Relaxed structures: R32 Ni3S2(10-11) on Fm-3m LaBi(100)

5 cells of Ni3S2(10-11) on 4 of LaBi(100), with [11-2-3] along [011]; the film is strained by +4.8% and +3.8% in the plane and −4.1% along its normal. The learned potential PET-MAD placed the film on the substrate, for up to three pairs of terminations. DFT then relaxed up to 6 Å on each side of the interface, with the rest of the substrate held and the rest of the film rigid, and the same atoms of each slab alone.

The interface (16 Bi, 16 La, 45 Ni and 30 S atoms), relaxed in r2SCAN+rVV10:
107
Lattice="9.3764 0 0 0 9.3764 0 0 0 35.84" pbc="T T F"
Bi 4.684 0.016 6.9
Bi 9.372 0.016 6.9
Bi 4.684 4.704 6.9
Bi 9.372 4.704 6.9
La 2.341 2.364 7.034
La 7.029 2.364 7.034
La 2.341 7.052 7.034
La 7.029 7.052 7.034
La 4.686 0.012 10.188
La 9.375 0.012 10.188
Bi 2.337 2.354 10.245
Bi 7.026 2.354 10.245
La 4.686 4.701 10.188
La 9.375 4.701 10.188
Bi 2.337 7.042 10.245
Bi 7.026 7.042 10.245
Bi 4.681 0.026 13.508
Bi 9.369 0.017 13.471
La 7.012 2.376 13.493
La 2.358 7.042 13.546
La 7.013 7.051 13.49
La 2.349 2.357 13.558
Bi 4.679 4.703 13.592
Bi 9.37 4.705 13.554
Bi 6.852 2.409 16.72
Bi 7.131 7.112 16.695
La 9.318 0.084 16.78
Bi 2.27 2.29 16.842
Bi 2.363 7.107 16.794
La 0.007 4.721 16.928
La 4.697 9.325 16.914
La 4.612 4.744 17.137
Ni 1.883 1.035 19.221
Ni 5.742 2.728 19.203
Ni 7.344 8.259 19.183
S 5.758 6.614 19.34
Ni 3.497 6.667 19.257
S 4.182 1.055 19.43
S 2.175 4.842 19.382
S 0.392 8.602 19.402
S 7.968 2.959 19.457
Ni 9.284 4.645 19.603
Ni 3.293 2.942 20.102
Ni 8.827 1.04 20.195
Ni 6.883 4.821 20.23
Ni 5.032 8.527 20.229
Ni 1.252 6.641 20.378
S 6.958 0.055 21.099
S 5.104 3.819 21.123
S 1.371 1.959 21.168
S 3.148 7.629 21.221
Ni 3.182 0.557 21.3
Ni 6.993 2.379 21.316
S 8.669 5.874 21.27
Ni 4.974 6.17 21.297
Ni 8.779 8.078 21.284
Ni 1.497 4.151 21.368
Ni 5.419 2.938 23.146
Ni 9.2 4.823 23.134
Ni 7.284 8.572 23.15
Ni 1.67 1.056 23.158
S 4.064 1.115 23.237
S 7.825 3.001 23.239
Ni 3.53 6.688 23.179
S 5.904 6.735 23.223
S 0.292 8.629 23.236
S 2.202 4.866 23.266
Ni 8.725 1.08 24.155
Ni 3.099 2.956 24.155
Ni 6.849 4.831 24.155
Ni 1.224 6.706 24.155
Ni 4.974 8.582 24.155
S 6.833 0.194 25.055
Ni 3.095 0.596 25.141
S 1.208 2.069 25.055
Ni 6.846 2.471 25.141
S 4.958 3.944 25.055
Ni 1.22 4.346 25.141
S 8.709 5.819 25.055
Ni 4.97 6.222 25.141
S 3.083 7.695 25.055
Ni 8.721 8.097 25.141
Ni 1.557 1.106 26.97
Ni 5.307 2.982 26.97
Ni 9.058 4.857 26.97
Ni 3.432 6.732 26.97
Ni 7.183 8.607 26.97
S 3.976 1.108 27.089
S 7.726 2.983 27.089
S 2.101 4.858 27.089
S 5.851 6.734 27.089
S 0.225 8.609 27.089
Ni 8.675 1.056 28.045
Ni 3.05 2.931 28.045
Ni 6.8 4.806 28.045
Ni 1.174 6.682 28.045
Ni 4.925 8.557 28.045
Ni 2.907 0.44 28.845
Ni 6.657 2.316 28.845
Ni 1.032 4.191 28.845
Ni 4.782 6.066 28.845
Ni 8.533 7.941 28.845
S 6.867 0.117 28.967
S 1.241 1.992 28.967
S 4.992 3.868 28.967
S 8.742 5.743 28.967
S 3.117 7.618 28.967

The strained slab of R32 Ni3S2(10-11) alone (45 Ni and 30 S atoms), relaxed in r2SCAN+rVV10:
75
Lattice="9.3764 0 0 0 9.3764 0 0 0 23.04" pbc="T T F"
S 3.972 1.097 6.688
S 7.723 2.972 6.688
S 2.097 4.848 6.689
S 5.847 6.723 6.689
S 0.221 8.598 6.688
Ni 1.706 0.875 6.814
Ni 5.457 2.75 6.815
Ni 9.208 4.625 6.815
Ni 3.582 6.501 6.815
Ni 7.332 8.376 6.815
Ni 8.72 1.068 7.616
Ni 3.095 2.943 7.616
Ni 6.845 4.818 7.616
Ni 1.219 6.694 7.617
Ni 4.97 8.569 7.617
S 6.875 0.173 8.565
S 1.25 2.048 8.565
S 5.001 3.923 8.565
S 8.751 5.799 8.565
S 3.125 7.674 8.565
Ni 3.193 0.568 8.695
Ni 6.944 2.443 8.695
Ni 1.318 4.318 8.695
Ni 5.069 6.193 8.695
Ni 8.819 8.069 8.695
Ni 1.647 1.1 10.524
Ni 5.398 2.976 10.523
Ni 9.148 4.851 10.523
Ni 3.523 6.726 10.523
Ni 7.273 8.602 10.523
S 4.041 1.152 10.612
S 7.792 3.027 10.612
S 2.166 4.902 10.612
S 5.917 6.777 10.612
S 0.291 8.653 10.612
Ni 8.703 1.114 11.524
Ni 3.077 2.989 11.524
Ni 6.828 4.864 11.524
Ni 1.202 6.739 11.524
Ni 4.952 8.615 11.524
S 6.812 0.227 12.425
S 1.186 2.102 12.425
S 4.936 3.977 12.425
S 8.687 5.853 12.425
S 3.061 7.728 12.425
Ni 3.073 0.629 12.51
Ni 6.824 2.504 12.51
Ni 1.198 4.38 12.51
Ni 4.949 6.255 12.51
Ni 8.699 8.13 12.51
Ni 1.535 1.14 14.339
Ni 5.286 3.015 14.339
Ni 9.036 4.89 14.339
Ni 3.41 6.765 14.339
Ni 7.161 8.641 14.339
S 3.954 1.141 14.458
S 7.705 3.016 14.458
S 2.079 4.892 14.458
S 5.83 6.767 14.458
S 0.204 8.642 14.458
Ni 8.654 1.089 15.415
Ni 3.028 2.964 15.415
Ni 6.779 4.84 15.415
Ni 1.153 6.715 15.415
Ni 4.903 8.59 15.415
Ni 2.885 0.474 16.215
Ni 6.636 2.349 16.215
Ni 1.01 4.224 16.215
Ni 4.76 6.099 16.215
Ni 8.511 7.975 16.215
S 6.846 0.15 16.336
S 1.22 2.026 16.336
S 4.97 3.901 16.336
S 8.721 5.776 16.336
S 3.095 7.651 16.336
